Relaxed surfaces of NiSn (P63/mmc)

Miller indices refer to the conventional cell with roughly a = 3.9 Å, c = 5.0 Å. A slab's termination, or an adsorbate's site, needn't be the most stable one. Unless it was free, the lattice is the bulk crystal's, which may come from another functional.

A (10-10) slab with C added as an adsorbate (1 C, 12 Ni and 12 Sn atoms), relaxed in RPBE with the first 14 atoms held:
25
Lattice="4.0299 5.1331 0 -4.0299 5.1331 0 0 0 23.5867" pbc="T T F"
Sn 0 3.85 6.038
Sn 0 8.983 6.038
Ni -2.015 5.143 7.075
Ni 2.015 5.143 7.075
Ni -2.015 7.69 7.075
Ni 2.015 7.69 7.075
Sn 0 1.283 8.205
Sn 0 6.416 8.205
Sn -2.015 3.85 9.36
Sn 2.015 3.85 9.36
Ni 0 0 10.543
Ni 0 2.567 10.543
Ni 0 5.133 10.543
Ni 0 7.7 10.543
Sn -2.015 6.417 11.688
Sn 2.015 6.417 11.722
Sn 0 3.849 12.9
Sn 0 8.982 12.9
Ni 2.015 2.601 13.981
Ni -2.015 5.097 13.977
Ni 2.015 5.136 13.994
Ni 2.015 7.695 13.998
C -2.015 6.413 15.256
Sn -0.167 1.282 15.427
Sn 0.167 6.415 15.427

A (10-10) slab with C added as an adsorbate (1 C, 12 Ni and 12 Sn atoms), relaxed in RPBE with the first 14 atoms held:
25
Lattice="4.0299 5.1331 0 -4.0299 5.1331 0 0 0 23.5867" pbc="T T F"
Sn 0 3.85 6.038
Sn 0 8.983 6.038
Ni -2.015 5.143 7.075
Ni 2.015 5.143 7.075
Ni -2.015 7.69 7.075
Ni 2.015 7.69 7.075
Sn 0 1.283 8.205
Sn 0 6.416 8.205
Sn -2.015 3.85 9.36
Sn 2.015 3.85 9.36
Ni 0 0 10.543
Ni 0 2.567 10.543
Ni 0 5.133 10.543
Ni 0 7.7 10.543
Sn -2.015 6.345 11.777
Sn 2.015 6.488 11.777
Sn 0.341 3.85 12.817
Sn -0.152 8.983 12.819
Ni 2.154 5.265 14.115
Ni -1.875 7.568 14.115
Ni -2.4 5.124 14.162
Ni 1.629 7.708 14.161
C -1.145 3.849 14.62
Sn -0.093 1.774 15.331
Sn -0.093 5.925 15.331

A (10-10) slab (12 Ni and 12 Sn atoms), relaxed in RPBE with the first 14 atoms held:
24
Lattice="4.0299 5.1331 0 -4.0299 5.1331 0 0 0 23.5867" pbc="T T F"
Sn 0 3.85 6.038
Sn 0 8.983 6.038
Ni -2.015 5.143 7.075
Ni 2.015 5.143 7.075
Ni -2.015 7.69 7.075
Ni 2.015 7.69 7.075
Sn 0 1.283 8.205
Sn 0 6.416 8.205
Sn -2.015 3.85 9.36
Sn 2.015 3.85 9.36
Ni 0 0 10.543
Ni 0 2.567 10.543
Ni 0 5.133 10.543
Ni 0 7.7 10.543
Sn -2.015 6.417 11.722
Sn 2.015 6.417 11.723
Sn 0 3.849 12.886
Sn 0 8.982 12.886
Ni -2.015 2.573 14.01
Ni 2.015 2.574 14.01
Ni -2.015 5.124 14.007
Ni 2.015 5.125 14.007
Sn 0.001 1.282 15.05
Sn -0.001 6.415 15.05

A (10-10) slab with CH3 added as an adsorbate (1 C, 3 H, 12 Ni and 12 Sn atoms), relaxed in RPBE with the first 14 atoms held:
28
Lattice="4.0299 5.1331 0 -4.0299 5.1331 0 0 0 23.5867" pbc="T T F"
Sn 0 3.85 6.038
Sn 0 8.983 6.038
Ni -2.015 5.143 7.075
Ni 2.015 5.143 7.075
Ni -2.015 7.69 7.075
Ni 2.015 7.69 7.075
Sn 0 1.283 8.205
Sn 0 6.416 8.205
Sn -2.015 3.85 9.36
Sn 2.015 3.85 9.36
Ni 0 0 10.543
Ni 0 2.567 10.543
Ni 0 5.133 10.543
Ni 0 7.7 10.543
Sn -2.018 6.416 11.688
Sn 2.022 6.416 11.685
Sn 0.013 3.832 12.911
Sn 0.013 9.001 12.911
Ni -2.01 2.562 13.971
Ni -1.991 5.138 13.978
Ni 2.02 5.137 13.971
Ni -1.991 7.695 13.978
Sn 0.015 1.283 15.051
Sn 0.02 6.416 15.079
C 0.044 6.416 17.3
H -0.479 5.518 17.654
H 1.083 6.416 17.651
H -0.479 7.314 17.654

A (10-10) slab with CH3 added as an adsorbate (1 C, 3 H, 12 Ni and 12 Sn atoms), relaxed in RPBE with the first 14 atoms held:
28
Lattice="4.0299 5.1331 0 -4.0299 5.1331 0 0 0 23.5867" pbc="T T F"
Sn 0 3.85 6.038
Sn 0 8.983 6.038
Ni -2.015 5.143 7.075
Ni 2.015 5.143 7.075
Ni -2.015 7.69 7.075
Ni 2.015 7.69 7.075
Sn 0 1.283 8.205
Sn 0 6.416 8.205
Sn -2.015 3.85 9.36
Sn 2.015 3.85 9.36
Ni 0 0 10.543
Ni 0 2.567 10.543
Ni 0 5.133 10.543
Ni 0 7.7 10.543
Sn 2.015 6.434 11.705
Sn -2.015 6.373 11.832
Sn -0.001 3.881 12.864
Sn 0 9.013 12.864
Ni -2.016 2.601 13.981
Ni 2.015 2.625 14.038
Ni 2.016 5.156 13.997
Ni -2.017 5.023 14.396
Sn -0.006 1.328 14.975
Sn 0.005 6.459 14.974
C -2.032 4.278 16.309
H -1.159 3.648 16.53
H 1.091 8.833 16.536
H -2.003 5.134 16.999
